Relaxed crystal structures

ZrMo2O5 (Pmmn), relaxed in r2SCAN:
{"group": "Pmmn", "origin": 2, "cell": {"a": 3.057, "b": 11.716, "c": 5.172}, "sites": [["Zr", "2a", 0.25, 0.25, 0.0652], ["Mo", "4e", 0.25, 0.5806, 0.4579], ["O", "2b", 0.25, 0.75, 0.6257], ["O", "4e", 0.25, 0.076, 0.2736], ["O", "4e", 0.25, 0.6476, 0.1132]]}

ZrMo2O5 (C2/m), relaxed in r2SCAN:
{"group": "I2/m", "cell": {"a": 5.932, "b": 5.744, "c": 36.173, "beta": 88.19}, "sites": [["Zr", "2b", 0, 0.5, 0], ["Zr", "2d", 0.5, 0, 0], ["Zr", "4i", 0.0091, 0, 0.1325], ["Zr", "4i", 0.4906, 0.5, 0.1298], ["Mo", "8j", 0.7547, 0.2213, 0.0666], ["Mo", "8j", 0.2582, 0.2286, 0.1985], ["Mo", "4i", 0.013, 0, 0.2514], ["Mo", "4i", 0.4801, 0, 0.2511], ["O", "8j", 0.7526, 0.2438, 0.01], ["O", "4i", 0.9718, 0.5, 0.0579], ["O", "4i", 0.4993, 0, 0.059], ["O", "4i", 0.015, 0, 0.0739], ["O", "4i", 0.5291, 0.5, 0.0735], ["O", "8j", 0.7495, 0.2446, 0.1208], ["O", "8j", 0.2546, 0.2441, 0.1397], ["O", "4i", -0.0094, 0, 0.1933], ["O", "4i", 0.4923, 0.5, 0.1914], ["O", "4i", 0.034, 0.5, 0.1938], ["O", "4i", 0.5191, 0, 0.1946], ["O", "4f", 0.75, 0.25, 0.25]]}

ZrMo2O5 (P1), relaxed in r2SCAN:
{"group": "P1", "cell": {"a": 5.705, "b": 4.824, "c": 27.653, "alpha": 88.53, "beta": 91.26, "gamma": 90.34}, "sites": [["Mo", "1a", 0, 0.426, 0], ["Mo", "1a", 0.4276, 0.3983, 0.0029], ["Mo", "1a", 0.1527, 0.9191, 0.047], ["Mo", "1a", 0.6715, 0.9255, 0.0511], ["Mo", "1a", 0.9282, 0.9401, 0.1299], ["Mo", "1a", 0.4284, 0.4243, 0.1359], ["Mo", "1a", 0.6382, 0.9144, 0.2263], ["Mo", "1a", 0.1341, 0.4308, 0.2263], ["Mo", "1a", 0.4474, 0.9209, 0.306], ["Mo", "1a", 0.9477, 0.4039, 0.3061], ["Mo", "1a", 0.155, 0.8912, 0.3995], ["Mo", "1a", 0.6548, 0.41, 0.3995], ["Mo", "1a", 0.9656, 0.897, 0.4789], ["Mo", "1a", 0.4653, 0.3825, 0.479], ["Mo", "1a", 0.777, 0.8865, 0.9652], ["Mo", "1a", 0.2976, 0.8947, 0.9624], ["Zr", "1a", 0.648, 0.8749, 0.5751], ["Zr", "1a", 0.1465, 0.379, 0.5751], ["Zr", "1a", 0.0198, 0.8625, 0.6716], ["Zr", "1a", 0.5197, 0.3585, 0.6707], ["Zr", "1a", 0.665, 0.8545, 0.7676], ["Zr", "1a", 0.1765, 0.3532, 0.7679], ["Zr", "1a", 0.019, 0.8355, 0.862], ["Zr", "1a", 0.5237, 0.3416, 0.8689], ["O", "1a", 0.4276, 0.2088, 0.0715], ["O", "1a", 0.9213, 0.2211, 0.0677], ["O", "1a", 0.6783, 0.6654, 0.1098], ["O", "1a", 0.1973, 0.7152, 0.1119], ["O", "1a", 0.1382, 0.2251, 0.1615], ["O", "1a", 0.6493, 0.1332, 0.1612], ["O", "1a", 0.4244, 0.6331, 0.199], ["O", "1a", 0.9217, 0.717, 0.1964], ["O", "1a", 0.8669, 0.1928, 0.2477], ["O", "1a", 0.3679, 0.1461, 0.2471], ["O", "1a", 0.2154, 0.6416, 0.2848], ["O", "1a", 0.7157, 0.6904, 0.2852], ["O", "1a", 0.6572, 0.2041, 0.3345], ["O", "1a", 0.1579, 0.1145, 0.3343], ["O", "1a", -0.0562, 0.6094, 0.371], ["O", "1a", 0.4432, 0.6982, 0.3712], ["O", "1a", 0.3919, 0.1658, 0.4212], ["O", "1a", 0.8925, 0.1288, 0.4211], ["O", "1a", 0.7297, 0.6293, 0.4578], ["O", "1a", 0.2293, 0.6556, 0.4579], ["O", "1a", 0.1939, 0.1592, 0.5097], ["O", "1a", 0.6942, 0.1116, 0.5096], ["O", "1a", 0.4505, 0.5776, 0.5436], ["O", "1a", 0.9499, 0.6835, 0.5436], ["O", "1a", 0.4279, 0.1331, 0.6095], ["O", "1a", 0.9291, 0.1081, 0.6099], ["O", "1a", 0.2305, 0.5925, 0.6376], ["O", "1a", 0.7315, 0.6399, 0.6374], ["O", "1a", 0.242, 0.1263, 0.7064], ["O", "1a", 0.7389, 0.0851, 0.7053], ["O", "1a", 0.4505, 0.5836, 0.7329], ["O", "1a", 0.9506, 0.6255, 0.7341], ["O", "1a", 0.4691, 0.1302, 0.8028], ["O", "1a", 0.9645, 0.0646, 0.7997], ["O", "1a", 0.2449, 0.5637, 0.8321], ["O", "1a", 0.7387, 0.6144, 0.8314], ["O", "1a", 0.2701, 0.0736, 0.8952], ["O", "1a", 0.7718, 0.0811, 0.8967], ["O", "1a", 0.5168, 0.5936, 0.9348], ["O", "1a", 0.0156, 0.6246, 0.9324]]}

ZrMo2O5 (P1), relaxed in r2SCAN:
{"group": "P1", "cell": {"a": 5.688, "b": 4.902, "c": 34.057, "alpha": 91.07, "beta": 91.66, "gamma": 89.72}, "sites": [["Mo", "1a", 0.355, 0.205, 0.99], ["Mo", "1a", 0.8292, 0.2148, 0.9885], ["Mo", "1a", 0.087, 0.745, 0.0218], ["Mo", "1a", 0.6556, 0.7371, 0.0221], ["Mo", "1a", 0.0098, 0.2402, 0.0552], ["Mo", "1a", 0.5183, 0.2877, 0.0574], ["Mo", "1a", 0.7638, -0.011, 0.1013], ["Mo", "1a", 0.2489, 0.5397, 0.1017], ["Mo", "1a", 0.4585, 0.0216, 0.1782], ["Mo", "1a", -0.0423, 0.5402, 0.1786], ["Mo", "1a", 0.2667, 0.0477, 0.2423], ["Mo", "1a", 0.7663, 0.53, 0.2424], ["Mo", "1a", -0.0274, 0.0393, 0.3178], ["Mo", "1a", 0.4725, 0.5557, 0.3178], ["Mo", "1a", 0.7845, 0.0633, 0.382], ["Mo", "1a", 0.2846, 0.5472, 0.382], ["Mo", "1a", 0.4921, 0.0543, 0.4574], ["Mo", "1a", -0.0078, 0.5734, 0.4575], ["Mo", "1a", 0.3029, 0.0785, 0.5215], ["Mo", "1a", 0.8028, 0.5644, 0.5216], ["Zr", "1a", -0.0161, 0.076, 0.5991], ["Zr", "1a", 0.4838, 0.5836, 0.5993], ["Zr", "1a", 0.3726, 0.0963, 0.676], ["Zr", "1a", 0.8745, 0.5843, 0.6758], ["Zr", "1a", 0.0224, 0.095, 0.7546], ["Zr", "1a", 0.5221, 0.602, 0.7538], ["Zr", "1a", 0.4154, 0.1186, 0.8313], ["Zr", "1a", 0.904, 0.6122, 0.8314], ["Zr", "1a", 0.0801, 0.1186, 0.9075], ["Zr", "1a", 0.5796, 0.6294, 0.9131], ["O", "1a", 0.5681, 0.6741, 0.0824], ["O", "1a", 0.1124, 0.8774, 0.0818], ["O", "1a", -0.0391, 0.3435, 0.122], ["O", "1a", 0.4614, 0.2013, 0.1206], ["O", "1a", 0.2488, 0.7312, 0.1579], ["O", "1a", 0.7514, 0.8279, 0.1579], ["O", "1a", 0.6799, 0.3171, 0.1938], ["O", "1a", 0.1808, 0.2494, 0.1939], ["O", "1a", 0.0425, 0.7515, 0.2266], ["O", "1a", 0.5427, 0.822, 0.2261], ["O", "1a", 0.4706, 0.3442, 0.2643], ["O", "1a", -0.0294, 0.2378, 0.2644], ["O", "1a", 0.7681, 0.7427, 0.2956], ["O", "1a", 0.2687, 0.8479, 0.2955], ["O", "1a", 0.1991, 0.3311, 0.334], ["O", "1a", 0.6987, 0.2682, 0.3341], ["O", "1a", 0.5573, 0.7727, 0.3657], ["O", "1a", 0.0577, 0.834, 0.3656], ["O", "1a", -0.0089, 0.3571, 0.4044], ["O", "1a", 0.491, 0.2585, 0.4045], ["O", "1a", 0.2838, 0.763, 0.4351], ["O", "1a", 0.7841, 0.8601, 0.435], ["O", "1a", 0.7268, 0.3393, 0.4745], ["O", "1a", 0.2263, 0.293, 0.4746], ["O", "1a", 0.0696, 0.8022, 0.505], ["O", "1a", 0.57, 0.837, 0.5049], ["O", "1a", 0.529, 0.3524, 0.5462], ["O", "1a", 0.0291, 0.2966, 0.5463], ["O", "1a", 0.7903, 0.7701, 0.5743], ["O", "1a", 0.2914, 0.8853, 0.5742], ["O", "1a", 0.765, 0.3423, 0.6271], ["O", "1a", 0.2641, 0.3264, 0.6273], ["O", "1a", 0.5793, 0.8111, 0.6495], ["O", "1a", 0.0795, 0.8624, 0.6494], ["O", "1a", 0.5928, 0.3656, 0.7045], ["O", "1a", 0.0917, 0.3208, 0.7049], ["O", "1a", 0.8083, 0.8176, 0.7264], ["O", "1a", 0.3068, 0.873, 0.7263], ["O", "1a", 0.8117, 0.3724, 0.7824], ["O", "1a", 0.3152, 0.3312, 0.7815], ["O", "1a", 0.6222, 0.8402, 0.8036], ["O", "1a", 0.1227, 0.8752, 0.8045], ["O", "1a", 0.616, 0.4044, 0.8599], ["O", "1a", 0.119, 0.3305, 0.8573], ["O", "1a", 0.8486, 0.8421, 0.8831], ["O", "1a", 0.3558, 0.8955, 0.8831], ["O", "1a", 0.8467, 0.3788, 0.9343], ["O", "1a", 0.3387, 0.3747, 0.9346], ["O", "1a", 0.5927, 0.9054, 0.9664], ["O", "1a", 0.0917, 0.9348, 0.9662]]}

ZrMo2O5 (Cmcm), relaxed in r2SCAN:
{"group": "Cmcm", "cell": {"a": 4.05, "b": 9.439, "c": 10.73}, "sites": [["Zr", "4c", 0, 0.2331, 0.25], ["Mo", "8f", 0, 0.1184, 0.5451], ["O", "4c", 0, 0.7943, 0.25], ["O", "8f", 0, 0.067, 0.135], ["O", "8f", 0, 0.3304, 0.0586]]}

ZrMo2O5 (C2), relaxed in r2SCAN:
{"group": "C2", "cell": {"a": 4.922, "b": 80.283, "c": 4.894, "beta": 89.56}, "sites": [["Mo", "2b", 0, 0, 0.5], ["Mo", "2b", 0, 0.5182, 0.5], ["Mo", "4c", 0.2275, 0.0166, 0.9956], ["Mo", "2a", 0, 0.9815, 0], ["Mo", "4c", 0.966, 0.4885, 0.2267], ["Mo", "2b", 0, 0.5516, 0.5], ["Mo", "2a", 0, 0.0697, 0], ["Mo", "2b", 0, 0.5881, 0.5], ["Mo", "2a", 0, 0.1016, 0], ["Mo", "2b", 0, 0.6193, 0.5], ["Mo", "2a", 0, 0.1391, 0], ["Mo", "2b", 0, 0.6567, 0.5], ["Mo", "2a", 0, 0.1702, 0], ["Mo", "2b", 0, 0.6878, 0.5], ["Mo", "2a", 0, 0.2076, 0], ["Mo", "2b", 0, 0.7252, 0.5], ["Mo", "2a", 0, 0.2387, 0], ["Mo", "2b", 0, 0.7563, 0.5], ["Zr", "2a", 0, 0.2767, 0], ["Zr", "2b", 0, 0.7958, 0.5], ["Zr", "2a", 0, 0.3169, 0], ["Zr", "2b", 0, 0.8363, 0.5], ["Zr", "2a", 0, 0.3574, 0], ["Zr", "2b", 0, 0.8765, 0.5], ["Zr", "2a", 0, 0.3982, 0], ["Zr", "2b", 0, 0.9163, 0.5], ["Zr", "2a", 0, 0.4395, 0], ["Zr", "2b", 0, 0.9552, 0.5], ["O", "4c", 0.3154, 0.0349, 0.2554], ["O", "4c", 0.2191, 0.0539, 0.7635], ["O", "4c", 0.2951, 0.07, 0.2857], ["O", "4c", 0.2181, 0.0864, 0.7753], ["O", "4c", 0.2795, 0.1038, 0.2746], ["O", "4c", 0.2046, 0.1203, 0.7922], ["O", "4c", 0.2949, 0.1381, 0.2925], ["O", "4c", 0.2212, 0.1547, 0.7763], ["O", "4c", 0.2786, 0.1722, 0.2764], ["O", "4c", 0.2046, 0.1889, 0.7934], ["O", "4c", 0.2953, 0.2067, 0.2933], ["O", "4c", 0.2212, 0.2234, 0.7766], ["O", "4c", 0.2791, 0.241, 0.2769], ["O", "4c", 0.2079, 0.2576, 0.7901], ["O", "4c", 0.306, 0.2765, 0.3043], ["O", "4c", 0.1934, 0.2971, 0.8053], ["O", "4c", 0.306, 0.3169, 0.3048], ["O", "4c", 0.1938, 0.3375, 0.8052], ["O", "4c", 0.3055, 0.3573, 0.3048], ["O", "4c", 0.1944, 0.378, 0.8059], ["O", "4c", 0.303, 0.3975, 0.3065], ["O", "4c", 0.2008, 0.4187, 0.8126], ["O", "4c", 0.2829, 0.4372, 0.3177], ["O", "4c", 0.2433, 0.4595, 0.8384], ["O", "4c", 0.2944, 0.4765, 0.3588]]}

ZrMo2O5 (P1), relaxed in r2SCAN:
{"group": "P1", "cell": {"a": 5.654, "b": 4.836, "c": 28.149, "alpha": 87.51, "beta": 90.25, "gamma": 90.9}, "sites": [["Mo", "1a", 0, 0.426, 0], ["Mo", "1a", 0.4413, 0.4126, 0.0031], ["Mo", "1a", 0.146, 0.9275, 0.0404], ["Mo", "1a", 0.65, 0.938, 0.0418], ["Mo", "1a", 0.9489, 0.9961, 0.1424], ["Mo", "1a", 0.3878, 1.0139, 0.1377], ["Mo", "1a", 0.2065, 0.4997, 0.2282], ["Mo", "1a", 0.649, 0.4888, 0.222], ["Mo", "1a", 0.4671, 0.9611, 0.3143], ["Mo", "1a", 0.9078, 0.9805, 0.3085], ["Mo", "1a", 0.1691, 0.4428, 0.3943], ["Mo", "1a", 0.7264, 0.4573, 0.4008], ["Mo", "1a", 0.4263, 0.9403, 0.4812], ["Mo", "1a", 0.9891, 0.9267, 0.4851], ["Mo", "1a", 0.7859, 0.8877, 0.9611], ["Mo", "1a", 0.2992, 0.8924, 0.9603], ["Zr", "1a", 0.6805, 0.9104, 0.5812], ["Zr", "1a", 0.1911, 0.4226, 0.5768], ["Zr", "1a", 0.0593, 0.898, 0.6729], ["Zr", "1a", 0.5552, 0.3944, 0.6737], ["Zr", "1a", 0.6912, 0.8845, 0.7683], ["Zr", "1a", 0.1996, 0.3835, 0.7683], ["Zr", "1a", 0.0412, 0.8523, 0.861], ["Zr", "1a", 0.5416, 0.3571, 0.8676], ["O", "1a", 0.412, 0.2129, 0.0707], ["O", "1a", 0.9171, 0.2074, 0.0678], ["O", "1a", 0.669, 0.8013, 0.1104], ["O", "1a", 0.1583, 0.7466, 0.1069], ["O", "1a", 0.1759, 0.2465, 0.175], ["O", "1a", 0.6669, 0.2264, 0.1687], ["O", "1a", 0.4193, 0.7469, 0.1895], ["O", "1a", 0.9356, 0.7215, 0.1936], ["O", "1a", 0.4361, 0.253, 0.2629], ["O", "1a", 0.9205, 0.2779, 0.2576], ["O", "1a", 0.1908, 0.7736, 0.2788], ["O", "1a", 0.6761, 0.7504, 0.2732], ["O", "1a", 0.184, 0.1684, 0.3441], ["O", "1a", 0.6985, 0.1896, 0.3497], ["O", "1a", 0.4544, 0.664, 0.3645], ["O", "1a", 0.9389, 0.6884, 0.3593], ["O", "1a", 0.4408, 0.2305, 0.4302], ["O", "1a", 0.9551, 0.206, 0.4348], ["O", "1a", 0.1988, 0.7027, 0.4468], ["O", "1a", 0.7097, 0.7234, 0.4521], ["O", "1a", 0.2173, 0.1752, 0.5196], ["O", "1a", 0.7096, 0.1191, 0.5159], ["O", "1a", 0.4445, 0.6897, 0.5419], ["O", "1a", 0.9591, 0.6938, 0.5453], ["O", "1a", 0.4708, 0.1912, 0.6122], ["O", "1a", 0.9688, 0.1432, 0.6125], ["O", "1a", 0.2777, 0.6412, 0.6389], ["O", "1a", 0.7772, 0.6711, 0.641], ["O", "1a", 0.2745, 0.1607, 0.7085], ["O", "1a", 0.7733, 0.1183, 0.7071], ["O", "1a", 0.4781, 0.6171, 0.734], ["O", "1a", 0.979, 0.6578, 0.7352], ["O", "1a", 0.4909, 0.1543, 0.8032], ["O", "1a", 0.9879, 0.0897, 0.8004], ["O", "1a", 0.2684, 0.587, 0.8313], ["O", "1a", 0.7609, 0.6355, 0.8309], ["O", "1a", 0.2822, 0.095, 0.8948], ["O", "1a", 0.7858, 0.0924, 0.8951], ["O", "1a", 0.5292, 0.6009, 0.9338], ["O", "1a", 0.0301, 0.6285, 0.9305]]}

Zr2Mo3O10 (P-1), relaxed in r2SCAN:
{"group": "P-1", "cell": {"a": 5.498, "b": 5.034, "c": 12.482, "alpha": 91.59, "beta": 89.71, "gamma": 90.18}, "sites": [["Mo", "2i", 0.2234, 0.9888, 0.9926], ["Mo", "2i", 0.4772, 0.5208, 0.1872], ["Mo", "2i", 0.0375, 0.5119, 0.193], ["Zr", "2i", 0.7497, 0.454, 0.4129], ["Zr", "2i", 0.2528, 0.0349, 0.4012], ["O", "2i", 0.494, 0.8044, 0.0791], ["O", "2i", 0.0048, 0.7856, 0.0881], ["O", "2i", 0.2531, 0.2862, 0.1038], ["O", "2i", 0.7615, 0.304, 0.114], ["O", "2i", 0.2595, 0.752, 0.2807], ["O", "2i", 0.7545, 0.685, 0.2751], ["O", "2i", 0.4932, 0.2692, 0.3111], ["O", "2i", 0.0143, 0.2654, 0.3139], ["O", "2i", 0.5045, 0.7534, 0.4829], ["O", "2i", 0.0016, 0.7528, 0.4811]]}

ZrMo2O5 (P-1), relaxed in r2SCAN:
{"group": "P-1", "cell": {"a": 5.681, "b": 4.815, "c": 27.849, "alpha": 90.04, "beta": 84.79, "gamma": 90.18}, "sites": [["Mo", "2i", 0.7895, 0.0213, 0.9991], ["Mo", "2i", 0.9085, 0.5042, 0.0445], ["Mo", "2i", 0.4257, 0.5208, 0.0433], ["Mo", "2i", 0.6445, 0.5409, 0.1242], ["Mo", "2i", 0.1411, 0.0369, 0.1358], ["Mo", "2i", 0.3529, 0.5486, 0.2237], ["Mo", "2i", 0.8715, 0.0501, 0.2109], ["Mo", "2i", 0.0844, 0.522, 0.3007], ["Zr", "2i", 0.5664, 0.0041, 0.3112], ["Zr", "2i", 0.3687, 0.5066, 0.4028], ["Zr", "2i", 0.8867, 0.0085, 0.4015], ["Zr", "1g", 0, 0.5, 0.5], ["Zr", "1f", 0.5, 0, 0.5], ["O", "2i", 0.1704, 0.8066, 0.0697], ["O", "2i", 0.666, 0.8145, 0.0634], ["O", "2i", 0.3984, 0.2807, 0.1056], ["O", "2i", 0.9229, 0.3031, 0.107], ["O", "2i", 0.8555, 0.8065, 0.1536], ["O", "2i", 0.3664, 0.7655, 0.159], ["O", "2i", 0.1577, 0.2805, 0.1935], ["O", "2i", 0.6416, 0.3287, 0.1889], ["O", "2i", 0.5918, 0.8253, 0.2431], ["O", "2i", 0.0688, 0.7806, 0.243], ["O", "2i", 0.8681, 0.2672, 0.2756], ["O", "2i", 0.3673, 0.3024, 0.2806], ["O", "2i", 0.8402, 0.7773, 0.3372], ["O", "2i", 0.315, 0.749, 0.3415], ["O", "2i", 0.6051, 0.2296, 0.3722], ["O", "2i", 0.0988, 0.2925, 0.3661], ["O", "2i", 0.5749, 0.7801, 0.4351], ["O", "2i", 0.073, 0.728, 0.4368], ["O", "2i", 0.7867, 0.2217, 0.4664], ["O", "2i", 0.2834, 0.2765, 0.4657]]}

ZrMo2O5 (C2/c), relaxed in r2SCAN:
{"group": "I2/c", "cell": {"a": 9.534, "b": 5.57, "c": 7.388, "beta": 110.02}, "sites": [["Zr", "4a", 0, 0, 0], ["Mo", "8f", 0.8976, 0.498, 0.0805], ["O", "4e", 0, 0.8133, 0.25], ["O", "8f", 0.1005, 0.307, 0.1621], ["O", "8f", 0.2, 0.8218, 0.0395]]}

ZrMo2O5 (Pm-3n), relaxed in r2SCAN:
{"group": "Pm-3n", "cell": {"a": 8.339}, "sites": [["Zr", "6c", 0.25, 0, 0.5], ["Mo", "12f", 0.2307, 0, 0], ["O", "6b", 0, 0.5, 0.5], ["O", "24k", 0, 0.2445, 0.2384]]}

ZrMo2O5 (P1), relaxed in r2SCAN:
{"group": "P1", "cell": {"a": 6.62, "b": 6.663, "c": 7.961, "alpha": 88.36, "beta": 65.99, "gamma": 107.26}, "sites": [["Mo", "1a", 0.289, 0.087, 0.029], ["Mo", "1a", 0.6776, 0.8731, 0.9946], ["Mo", "1a", 0.9014, 0.2353, 0.0867], ["Mo", "1a", 0.0451, 0.7312, 0.9537], ["Mo", "1a", 0.7997, 0.8369, 0.261], ["Mo", "1a", 0.1491, 0.139, 0.7816], ["Zr", "1a", 0.6718, 0.3957, 0.4992], ["Zr", "1a", 0.2698, 0.6306, 0.5436], ["Zr", "1a", 0.0433, 0.1577, 0.4467], ["O", "1a", 0.6088, 0.1578, 0.0623], ["O", "1a", 0.3472, 0.8135, 0.9754], ["O", "1a", 0.1958, 0.3115, 0.1547], ["O", "1a", 0.7558, 0.6409, 0.9056], ["O", "1a", 0.8444, 0.5379, 0.2072], ["O", "1a", 0.1059, 0.438, 0.8323], ["O", "1a", 0.4751, 0.7434, 0.2649], ["O", "1a", 0.4779, 0.2445, 0.7707], ["O", "1a", 0.1004, 0.9208, 0.3073], ["O", "1a", 0.8623, 0.0359, 0.7234], ["O", "1a", 0.7483, 0.116, 0.3764], ["O", "1a", 0.2128, 0.8737, 0.6758], ["O", "1a", 0.3276, 0.3071, 0.4991], ["O", "1a", 0.602, 0.6702, 0.5341], ["O", "1a", -0.0159, 0.4532, 0.5067]]}

ZrMo2O5 (P-1), relaxed in r2SCAN:
{"group": "P-1", "cell": {"a": 5.702, "b": 5.076, "c": 26.306, "alpha": 88.29, "beta": 87.56, "gamma": 90.09}, "sites": [["Mo", "2i", 0.2461, 0.7681, 0.019], ["Mo", "2i", 0.7432, 0.7594, 0.0239], ["Mo", "2i", 0.4657, 0.1197, 0.0691], ["Mo", "2i", 0.0084, 0.1195, 0.0687], ["Mo", "2i", 0.6656, 0.0256, 0.3704], ["Mo", "2i", 0.1659, 0.5152, 0.3706], ["Mo", "2i", 0.855, -0.0022, 0.452], ["Mo", "2i", 0.3551, 0.5176, 0.4521], ["Zr", "2i", 0.7307, 0.062, 0.1764], ["Zr", "2i", 0.2299, 0.5456, 0.1708], ["Zr", "2i", 0.3471, 0.034, 0.2719], ["Zr", "2i", 0.8535, 0.544, 0.2723], ["O", "2i", 0.242, 0.4, 0.0473], ["O", "2i", 0.741, 0.3799, 0.0526], ["O", "2i", 0.2303, 0.8333, 0.0981], ["O", "2i", 0.7304, 0.8921, 0.0986], ["O", "2i", 0.9839, 0.291, 0.1393], ["O", "2i", 0.4689, 0.2933, 0.14], ["O", "2i", 0.9374, 0.7585, 0.2031], ["O", "2i", 0.4374, 0.8265, 0.2041], ["O", "2i", 0.1485, 0.3167, 0.2361], ["O", "2i", 0.6449, 0.2738, 0.2384], ["O", "2i", 0.1552, 0.7271, 0.3018], ["O", "2i", 0.6552, 0.8394, 0.3012], ["O", "2i", 0.8914, 0.3065, 0.3387], ["O", "2i", 0.3897, 0.2435, 0.339], ["O", "2i", 0.4355, 0.7464, 0.3907], ["O", "2i", 0.935, 0.7877, 0.3907], ["O", "2i", 0.0878, 0.2884, 0.4306], ["O", "2i", 0.5882, 0.2334, 0.4305], ["O", "2i", 0.6473, 0.704, 0.4799], ["O", "2i", 0.1473, 0.8025, 0.4799]]}

ZrMo2O5 (P-1), relaxed in r2SCAN:
{"group": "P-1", "cell": {"a": 5.544, "b": 5.175, "c": 25.974, "alpha": 88.46, "beta": 90.04, "gamma": 89.9}, "sites": [["Mo", "2i", 0.2502, 0.7692, 0.0192], ["Mo", "2i", 0.7519, 0.7606, 0.0243], ["Mo", "2i", 0.478, 0.1232, 0.0696], ["Mo", "2i", 0.0194, 0.1253, 0.0698], ["Mo", "2i", 0.7553, 0.0518, 0.1746], ["Mo", "2i", 0.2546, 0.5358, 0.172], ["Mo", "2i", 0.9706, 0.0187, 0.2556], ["Mo", "2i", 0.4676, 0.546, 0.2547], ["Zr", "2i", 0.3048, 0.0522, 0.3585], ["Zr", "2i", 0.8033, 0.4887, 0.358], ["Zr", "2i", 0.8281, -0.0295, 0.4468], ["Zr", "2i", 0.3279, 0.5436, 0.4468], ["O", "2i", 0.2496, 0.4056, 0.0472], ["O", "2i", 0.747, 0.3895, 0.0529], ["O", "2i", 0.2506, 0.835, 0.0969], ["O", "2i", 0.7504, 0.8903, 0.099], ["O", "2i", 0.9958, 0.2916, 0.1426], ["O", "2i", 0.4834, 0.2792, 0.1432], ["O", "2i", 0.526, 0.7732, 0.1929], ["O", "2i", 1.0255, 0.8027, 0.1936], ["O", "2i", 0.1935, 0.3113, 0.2332], ["O", "2i", 0.6944, 0.2607, 0.2344], ["O", "2i", 0.7623, 0.7279, 0.2879], ["O", "2i", 0.2635, 0.8285, 0.2874], ["O", "2i", 0.4718, 0.3518, 0.3224], ["O", "2i", 0.9739, 0.1969, 0.3229], ["O", "2i", 0.54, 0.7751, 0.3925], ["O", "2i", 1.0402, 0.7536, 0.3924], ["O", "2i", 0.6052, 0.2647, 0.4135], ["O", "2i", 0.1064, 0.2575, 0.414], ["O", "2i", 0.6435, 0.6904, 0.4877], ["O", "2i", 0.1435, 0.8127, 0.4878]]}

ZrMo2O5 (P-1), relaxed in r2SCAN:
{"group": "P-1", "cell": {"a": 5.563, "b": 8.174, "c": 12.611, "alpha": 95.63, "beta": 102.87, "gamma": 98.97}, "sites": [["Zr", "2i", 0.0587, 0.0306, 0.3357], ["Zr", "2i", 0.2776, 0.6052, 0.0093], ["Zr", "2i", 0.4092, 0.735, 0.6931], ["Mo", "2i", 0.01, 0.3422, 0.5646], ["Mo", "2i", 0.1037, 0.0243, 0.9186], ["Mo", "2i", 0.1508, 0.6438, 0.2562], ["Mo", "2i", 0.312, 0.3465, 0.7463], ["Mo", "2i", 0.4352, 0.979, 0.0899], ["Mo", "2i", 0.4764, 0.3338, 0.5694], ["O", "2i", 0.0494, 0.507, 0.1044], ["O", "2i", 0.0667, 0.1814, 0.8003], ["O", "2i", 0.0982, 0.8251, 0.0047], ["O", "2i", 0.1128, 0.5309, 0.6992], ["O", "2i", 0.1138, 0.8059, 0.5881], ["O", "2i", 0.2089, 0.1565, 0.6105], ["O", "2i", 0.2429, 0.8925, 0.7963], ["O", "2i", 0.2564, 0.0976, 0.2023], ["O", "2i", 0.2622, 0.8307, 0.3929], ["O", "2i", 0.2694, 0.5229, 0.5104], ["O", "2i", 0.3801, 0.1925, 0.4134], ["O", "2i", 0.411, 0.4801, 0.2938], ["O", "2i", 0.4134, 0.7763, 0.1814], ["O", "2i", 0.4304, 0.1864, 0.0067], ["O", "2i", 0.4315, 0.4893, 0.8956]]}

Rh2ZrO5 (P-1), relaxed in r2SCAN:
{"group": "P-1", "cell": {"a": 5.82, "b": 7.608, "c": 13.249, "alpha": 96.13, "beta": 102.46, "gamma": 100.2}, "sites": [["Zr", "2i", 0.0548, 0.0306, 0.3332], ["Zr", "2i", 0.2801, 0.6084, 0.0103], ["Zr", "2i", 0.402, 0.729, 0.6856], ["Rh", "2i", -0.0085, 0.3415, 0.5535], ["Rh", "2i", 0.0825, 0.0244, 0.8981], ["Rh", "2i", 0.1506, 0.6377, 0.239], ["Rh", "2i", 0.3443, 0.3542, 0.7622], ["Rh", "2i", 0.4228, 0.9866, 0.1069], ["Rh", "2i", 0.4852, 0.3316, 0.5555], ["O", "2i", 0.0432, 0.4939, 0.0959], ["O", "2i", 0.0698, 0.195, 0.795], ["O", "2i", 0.1081, 0.8605, 0.0123], ["O", "2i", 0.1097, 0.5015, 0.6954], ["O", "2i", 0.1207, 0.8162, 0.5886], ["O", "2i", 0.2251, 0.2003, 0.6185], ["O", "2i", 0.2455, 0.8926, 0.787], ["O", "2i", 0.2536, 0.109, 0.2144], ["O", "2i", 0.249, 0.7989, 0.384], ["O", "2i", 0.2816, 0.5309, 0.5226], ["O", "2i", 0.3804, 0.1793, 0.4121], ["O", "2i", 0.4125, 0.4991, 0.3019], ["O", "2i", 0.397, 0.7674, 0.1751], ["O", "2i", 0.4159, 0.147, -0.0133], ["O", "2i", 0.452, 0.5088, 0.9031]]}

Rh2ZrO5 (C2/c), relaxed in r2SCAN:
{"group": "I2/c", "cell": {"a": 10.212, "b": 5.141, "c": 7.561, "beta": 111.62}, "sites": [["Zr", "4a", 0, 0, 0], ["Rh", "8f", 0.8806, 0.4987, 0.0854], ["O", "4e", 0, 0.8086, 0.25], ["O", "8f", 0.0875, 0.3505, 0.1501], ["O", "8f", 0.1935, 0.8452, 0.0374]]}
